Relaxed surfaces of Mg3Sn3Rh8Tl4 (I4/mmm)

Miller indices refer to the conventional cell with roughly a = 4.4 Å, c = 32.3 Å. A slab's termination, or an adsorbate's site, needn't be the most stable one. Unless it was free, the lattice is the bulk crystal's, which may come from another functional.

A (001) slab (3 Mg, 8 Rh, 3 Sn and 4 Tl atoms), relaxed in r2SCAN:
18
Lattice="4.4294 0 0 0 4.4294 0 0 0 27.7427" pbc="T T F"
Tl 0 0 6.539
Tl 2.215 2.215 7.524
Rh 2.215 0 9.175
Rh 0 2.215 9.175
Sn 0 0 10.646
Mg 2.215 2.215 10.714
Rh 2.215 0 12.303
Rh 0 2.215 12.303
Mg 0 0 13.871
Sn 2.215 2.215 13.871
Rh 2.215 0 15.44
Rh 0 2.215 15.44
Mg 2.215 2.215 17.028
Sn 0 0 17.096
Rh 2.215 0 18.567
Rh 0 2.215 18.567
Tl 2.215 2.215 20.219
Tl 0 0 21.204

A (100) slab (15 Mg, 40 Rh, 15 Sn and 20 Tl atoms), relaxed in r2SCAN:
90
Lattice="4.4294 0 0 0 32.3317 0 0 0 23.2588" pbc="T T F"
Tl 0 6.296 6.676
Tl 0 10.004 6.748
Tl 0 22.328 6.748
Tl 0 26.036 6.676
Mg 0 0 7.034
Sn 0 3.079 7.122
Mg 0 13.119 7.084
Sn 0 16.166 7.06
Mg 0 19.212 7.084
Sn 0 29.253 7.122
Rh 2.215 4.574 7.308
Rh 2.215 27.758 7.308
Rh 2.215 1.61 7.378
Rh 2.215 11.501 7.376
Rh 2.215 14.677 7.379
Rh 2.215 17.654 7.379
Rh 2.215 20.831 7.376
Rh 2.215 30.722 7.378
Tl 2.215 6.48 9.275
Tl 2.215 9.483 9.262
Tl 2.215 22.848 9.262
Tl 2.215 25.851 9.275
Sn 2.215 0 9.429
Rh 0 1.549 9.442
Rh 0 4.7 9.448
Rh 0 11.463 9.42
Rh 0 14.606 9.436
Rh 0 17.725 9.436
Rh 0 20.869 9.42
Rh 0 27.632 9.448
Rh 0 30.783 9.442
Mg 2.215 3.183 9.477
Sn 2.215 13.035 9.458
Mg 2.215 16.166 9.467
Sn 2.215 19.297 9.458
Mg 2.215 29.149 9.477
Mg 0 0 11.629
Rh 2.215 1.555 11.629
Sn 0 3.164 11.629
Rh 2.215 4.76 11.629
Tl 0 6.656 11.629
Tl 0 9.672 11.629
Rh 2.215 11.422 11.629
Mg 0 12.973 11.629
Rh 2.215 14.595 11.629
Sn 0 16.166 11.629
Rh 2.215 17.737 11.629
Mg 0 19.359 11.629
Rh 2.215 20.909 11.629
Tl 0 22.66 11.629
Tl 0 25.676 11.629
Rh 2.215 27.571 11.629
Sn 0 29.167 11.629
Rh 2.215 30.777 11.629
Sn 2.215 0 13.83
Rh 0 1.549 13.817
Mg 2.215 3.183 13.782
Rh 0 4.7 13.811
Rh 0 11.463 13.839
Sn 2.215 13.035 13.801
Rh 0 14.606 13.823
Mg 2.215 16.166 13.792
Rh 0 17.725 13.823
Sn 2.215 19.297 13.801
Rh 0 20.869 13.839
Rh 0 27.632 13.811
Mg 2.215 29.149 13.782
Rh 0 30.783 13.817
Tl 2.215 6.48 13.984
Tl 2.215 9.483 13.997
Tl 2.215 22.848 13.997
Tl 2.215 25.851 13.984
Rh 2.215 1.61 15.88
Rh 2.215 11.501 15.882
Rh 2.215 14.677 15.88
Rh 2.215 17.654 15.88
Rh 2.215 20.831 15.882
Rh 2.215 30.722 15.88
Rh 2.215 4.574 15.95
Rh 2.215 27.758 15.95
Sn 0 3.079 16.137
Sn 0 29.253 16.137
Mg 0 0 16.225
Mg 0 13.119 16.175
Sn 0 16.166 16.199
Mg 0 19.212 16.175
Tl 0 10.004 16.51
Tl 0 22.328 16.51
Tl 0 6.296 16.583
Tl 0 26.036 16.583

A (118) slab (15 Mg, 40 Rh, 15 Sn and 20 Tl atoms), relaxed in r2SCAN with the first 32 atoms held:
90
Lattice="6.2641 0 0 3.1321 20.4522 0 0 0 26.6803" pbc="T T F"
Tl 3.132 7.505 11.405
Rh 1.566 10.01 11.365
Rh 4.698 10.01 11.365
Tl 6.264 7.631 11.503
Tl 6.264 3.228 12.053
Rh 1.566 0.85 12.191
Rh 4.698 0.85 12.191
Tl 3.132 3.355 12.151
Sn 3.132 19.125 12.485
Mg 6.264 19.14 12.498
Rh 4.698 16.896 12.74
Rh 7.83 16.896 12.74
Sn 3.132 14.696 13.016
Mg 6.264 14.696 13.016
Rh 4.698 12.496 13.292
Rh 7.83 12.496 13.292
Sn 3.132 10.268 13.547
Mg 6.264 10.252 13.534
Rh 1.566 8.091 13.841
Rh 4.698 8.091 13.841
Tl 6.264 5.586 13.881
Tl 3.132 5.712 13.979
Tl 3.132 1.31 14.529
Tl 6.264 1.436 14.627
Rh 4.698 19.383 14.667
Rh 7.83 19.383 14.667
Mg 3.132 17.222 14.973
Sn 6.264 17.206 14.961
Rh 4.698 14.978 15.215
Rh 7.83 14.978 15.215
Mg 3.132 12.778 15.492
Sn 6.264 12.778 15.492
Tl 3.132 5.582 6.049
Sn 6.264 2.253 7.532
Mg 3.132 2.375 7.489
Rh 1.372 4.474 7.704
Rh 4.892 4.474 7.703
Tl 6.264 6.816 7.911
Mg 6.264 18.424 7.881
Rh 1.538 0.167 7.971
Rh 4.726 0.167 7.971
Sn 3.132 18.466 7.973
Tl 6.263 9.933 8.086
Mg 6.264 14.193 8.386
Sn 3.132 14.132 8.459
Rh 4.627 16.334 8.51
Rh 7.902 16.334 8.51
Tl 3.132 9.84 8.998
Rh 4.719 12.067 8.983
Rh 7.809 12.067 8.983
Tl 3.132 5.196 9.608
Rh 1.603 2.731 9.805
Rh 4.662 2.731 9.805
Sn 3.132 0.546 10.026
Mg 6.264 0.579 10.066
Rh 4.7 18.785 10.29
Rh 7.828 18.785 10.291
Sn 6.264 16.605 10.547
Mg 3.132 16.607 10.599
Rh 4.703 14.394 10.817
Rh 7.825 14.394 10.817
Mg 3.132 12.207 11.097
Sn 6.264 12.179 11.093
Rh 4.699 10.587 15.74
Rh 7.829 10.587 15.74
Mg 3.132 8.319 15.974
Sn 6.264 8.376 16.001
Tl 3.132 3.727 16.241
Rh 1.529 6.153 16.286
Rh 4.735 6.152 16.286
Tl 6.264 3.598 16.635
Rh 4.725 17.319 17.121
Rh 7.803 17.321 17.121
Tl 3.133 19.532 17.092
Tl 6.266 20.001 17.241
Rh 4.625 13.023 17.544
Rh 7.903 13.023 17.544
Mg 6.264 15.12 17.534
Sn 3.132 15.233 17.598
Rh 1.6 8.742 18.054
Rh 4.664 8.742 18.054
Sn 3.132 10.895 18.072
Mg 6.264 10.931 18.154
Rh 1.7 4.464 18.573
Rh 4.563 4.465 18.573
Mg 6.264 6.593 18.578
Sn 3.132 6.671 18.586
Tl 3.132 2.158 19.083
Tl 6.264 17.626 19.473
Tl 6.264 3.574 20.439

A (101) slab (9 Mg, 24 Rh, 9 Sn and 12 Tl atoms), relaxed in r2SCAN with the first 20 atoms held:
54
Lattice="4.4294 0 0 -2.2147 16.3168 0 0 0 27.1604" pbc="T T F"
Tl 0 6.008 11.184
Tl 0 8.964 11.588
Rh 2.215 10.743 11.832
Mg 0 12.249 12.039
Rh 2.215 13.86 12.259
Sn 0 15.415 12.472
Rh 0 0.653 12.685
Mg 2.215 2.264 12.906
Rh 0 3.77 13.112
Tl 2.215 5.549 13.356
Tl 2.215 8.505 13.761
Rh 0 10.442 14.026
Sn 2.215 11.969 14.235
Rh 0 13.559 14.453
Mg 2.215 15.114 14.666
Rh 2.215 0.353 14.879
Sn 0 1.943 15.097
Rh 2.215 3.47 15.307
Tl 0 5.407 15.572
Tl 0 8.363 15.977
Tl 0 10.196 6.758
Mg 0 13.103 7.542
Rh 2.215 11.456 7.601
Sn 0 16.064 7.959
Rh 2.215 14.537 8.069
Mg 2.215 2.798 8.4
Rh 0 1.166 8.469
Tl 2.215 5.979 8.641
Rh 0 4.349 8.968
Tl 2.214 9.078 9.092
Rh 0 11.06 9.653
Sn 2.215 12.611 9.902
Rh 0 14.172 10.1
Mg 2.215 15.715 10.333
Rh 2.215 0.944 10.518
Sn 0 2.489 10.747
Rh 2.215 4.053 10.936
Rh 2.215 10.149 16.167
Mg 0 11.666 16.37
Rh 2.215 13.27 16.618
Sn 0 14.799 16.834
Rh 0 0.023 17.031
Mg 2.215 1.644 17.235
Rh 0 3.154 17.464
Tl 2.215 4.863 17.999
Rh 0 9.936 18.254
Tl 2.215 8.084 18.522
Sn 2.215 11.393 18.684
Rh 0 12.912 18.651
Rh 0 16.089 19.078
Mg 2.215 14.448 19.207
Sn 0 1.157 19.562
Rh 2.215 2.635 19.59
Tl 0 4.065 20.687

A (102) slab (15 Mg, 40 Rh, 15 Sn and 20 Tl atoms), relaxed in r2SCAN with the first 52 atoms held:
90
Lattice="4.4294 0 0 0 33.5233 0 0 0 28.5636" pbc="T T F"
Tl 0 24.748 11.43
Tl 0 8.141 11.472
Rh 0 16.52 11.471
Rh 0 33.281 11.471
Mg 2.215 1.326 11.901
Rh 2.215 9.873 11.946
Sn 2.215 18.068 11.896
Rh 2.215 26.634 11.946
Rh 0 2.792 12.303
Mg 0 11.339 12.348
Rh 0 19.554 12.303
Sn 0 28.12 12.354
Tl 2.215 4.524 12.777
Rh 2.215 12.907 12.778
Tl 2.215 21.44 12.82
Rh 2.215 29.668 12.778
Sn 0 14.421 13.193
Mg 0 31.182 13.193
Tl 2.215 7.401 13.566
Rh 2.215 15.934 13.607
Tl 2.215 24.317 13.608
Rh 2.215 32.696 13.607
Sn 0 0.721 14.032
Mg 0 17.502 14.037
Rh 0 9.287 14.082
Rh 0 26.049 14.082
Rh 2.215 2.207 14.439
Rh 2.215 18.969 14.439
Sn 2.215 10.773 14.49
Mg 2.215 27.516 14.484
Rh 0 12.322 14.914
Tl 0 20.701 14.913
Rh 0 29.083 14.914
Tl 0 4.093 14.956
Mg 2.215 13.835 15.329
Sn 2.215 30.597 15.329
Tl 0 6.97 15.744
Rh 0 15.349 15.743
Tl 0 23.578 15.702
Rh 0 32.111 15.743
Mg 2.215 0.155 16.173
Rh 2.215 8.702 16.218
Sn 2.215 16.898 16.168
Rh 2.215 25.464 16.218
Rh 0 1.622 16.575
Mg 0 10.169 16.62
Rh 0 18.384 16.575
Sn 0 26.95 16.626
Tl 2.215 3.354 17.049
Rh 2.215 11.736 17.05
Rh 2.215 28.498 17.05
Tl 2.215 20.27 17.092
Tl 0 10.249 6.569
Rh 2.215 11.219 7.778
Mg 0 12.833 7.985
Rh 2.215 14.162 8.704
Sn 0 15.691 8.794
Tl 2.215 26.02 9.042
Tl 2.215 8.826 9.07
Rh 2.215 17.02 9.485
Mg 0 18.666 9.636
Rh 0 10.545 9.827
Rh 0 27.213 9.96
Mg 2.215 28.894 10.114
Sn 2.215 12.022 10.259
Tl 0 21.822 10.294
Rh 2.215 20.152 10.388
Rh 0 13.505 10.676
Rh 0 30.295 10.796
Sn 2.215 31.837 10.935
Mg 2.215 15.024 11.111
Sn 0 13.217 17.436
Mg 0 29.967 17.643
Rh 2.215 31.594 17.748
Rh 2.215 14.721 17.836
Tl 2.215 6.346 18.234
Rh 0 8.204 18.238
Mg 0 16.255 18.258
Sn 0 32.948 18.398
Rh 2.215 0.934 18.562
Rh 2.215 17.664 18.704
Sn 2.215 9.599 18.864
Rh 0 11.113 19.019
Tl 0 19.211 19.376
Tl 0 2.325 19.652
Mg 2.215 12.542 19.769
Rh 0 14.169 19.836
Sn 2.215 15.451 20.524
Rh 0 16.903 20.767
Tl 2.215 18.083 22.157

A (116) slab (12 Mg, 32 Rh, 12 Sn and 16 Tl atoms), relaxed in r2SCAN with the first 30 atoms held:
72
Lattice="6.2641 0 0 0 18.6982 0 0 0 24.6673" pbc="T T F"
Mg 3.132 6.492 10.446
Rh 1.566 15.693 10.359
Rh 4.698 15.693 10.359
Sn 0 6.51 10.456
Mg 0 13.591 10.949
Sn 3.132 13.574 10.939
Rh 1.566 4.391 11.036
Rh 4.698 4.391 11.036
Tl 3.132 1.913 11.407
Tl 0 2.051 11.487
Rh 1.566 11.399 11.486
Rh 4.698 11.399 11.486
Mg 0 9.255 12.052
Sn 3.132 9.255 12.052
Rh 1.566 7.111 12.617
Rh 4.698 7.111 12.617
Tl 0 16.458 12.616
Tl 3.132 16.596 12.696
Rh 1.566 14.119 13.067
Rh 4.698 14.119 13.067
Mg 0 4.918 13.154
Sn 3.132 4.936 13.164
Sn 0 12 13.647
Rh 1.566 2.817 13.744
Rh 4.698 2.817 13.744
Mg 3.132 12.017 13.657
Tl 0 0.339 14.115
Tl 3.132 0.477 14.195
Rh 1.566 9.825 14.194
Rh 4.698 9.825 14.194
Tl 3.132 18.048 6.052
Tl 0 0.738 7.102
Rh 1.628 10.141 7.439
Rh 4.636 10.141 7.439
Tl 0 3.866 7.571
Sn 3.132 8.01 7.644
Mg 0 8.083 7.597
Rh 1.411 17.171 7.893
Rh 4.853 17.171 7.893
Sn 0 14.953 8.143
Mg 3.132 15.076 8.149
Rh 1.531 6.041 8.394
Rh 4.733 6.041 8.394
Tl 3.132 3.844 8.707
Rh 1.558 12.968 8.882
Rh 4.707 12.968 8.882
Sn 0 10.852 9.332
Mg 3.132 10.858 9.367
Tl 3.132 18.119 9.785
Rh 1.568 8.666 9.912
Rh 4.696 8.666 9.912
Tl 0 18.143 10.113
Sn 0 7.686 14.729
Mg 3.132 7.679 14.694
Rh 1.566 5.512 15.361
Rh 4.698 5.512 15.361
Tl 3.132 14.657 15.387
Rh 1.538 12.459 15.714
Rh 4.726 12.459 15.714
Sn 0 3.408 15.931
Mg 3.132 3.336 15.964
Rh 1.455 1.249 16.249
Rh 4.809 1.249 16.249
Sn 3.132 10.5 16.49
Mg 0 10.469 16.583
Tl 0 14.57 16.633
Rh 1.608 8.325 16.719
Rh 4.656 8.325 16.719
Tl 0 17.703 17.074
Mg 0 6.342 17.435
Sn 3.132 6.342 17.418
Tl 3.132 0.31 18.077

A (103) slab (9 Mg, 24 Rh, 9 Sn and 12 Tl atoms), relaxed in r2SCAN with the first 30 atoms held:
54
Lattice="4.4294 0 0 -2.2147 17.4779 0 0 0 29.6536" pbc="T T F"
Rh 0 1.836 11.468
Mg 2.215 14.11 11.724
Rh 2.215 8.907 11.979
Tl 2.215 3.497 12.151
Rh 0 15.562 12.32
Mg 0 10.313 12.558
Sn 2.215 17.047 12.931
Rh 2.215 11.817 13.175
Tl 2.215 6.256 13.285
Rh 2.215 0.994 13.516
Sn 0 13.268 13.772
Rh 0 8.065 14.028
Tl 0 2.803 14.26
Rh 2.215 14.72 14.369
Sn 2.215 9.49 14.614
Mg 0 16.224 14.987
Rh 0 10.975 15.224
Tl 0 5.562 15.394
Rh 0 0.152 15.565
Mg 2.215 12.427 15.821
Rh 2.215 7.223 16.076
Tl 2.215 1.813 16.247
Rh 0 13.878 16.417
Mg 0 8.629 16.654
Sn 2.215 15.363 17.028
Rh 2.215 10.133 17.272
Tl 2.215 4.572 17.381
Rh 0 16.788 17.613
Sn 0 11.585 17.869
Rh 0 6.381 18.125
Tl 0 9.765 6.86
Rh 2.215 10.595 8.061
Mg 0 12.292 8.397
Tl 2.215 7.786 8.713
Rh 2.215 13.542 9.26
Sn 0 15.051 9.553
Rh 0 9.907 9.909
Rh 2.215 16.305 10.39
Sn 2.215 11.219 10.571
Mg 2.215 0.442 10.741
Tl 0 7.453 11.121
Rh 0 12.688 11.16
Rh 2.215 13.005 18.429
Tl 0 1.179 18.545
Sn 2.215 7.759 18.804
Mg 0 14.476 19.032
Rh 0 9.266 19.15
Rh 2.215 15.804 19.649
Mg 2.215 10.599 20.066
Rh 0 12.204 20.358
Tl 0 17.243 20.516
Sn 2.215 13.387 21.194
Rh 0 14.788 21.612
Tl 2.215 15.803 23.127
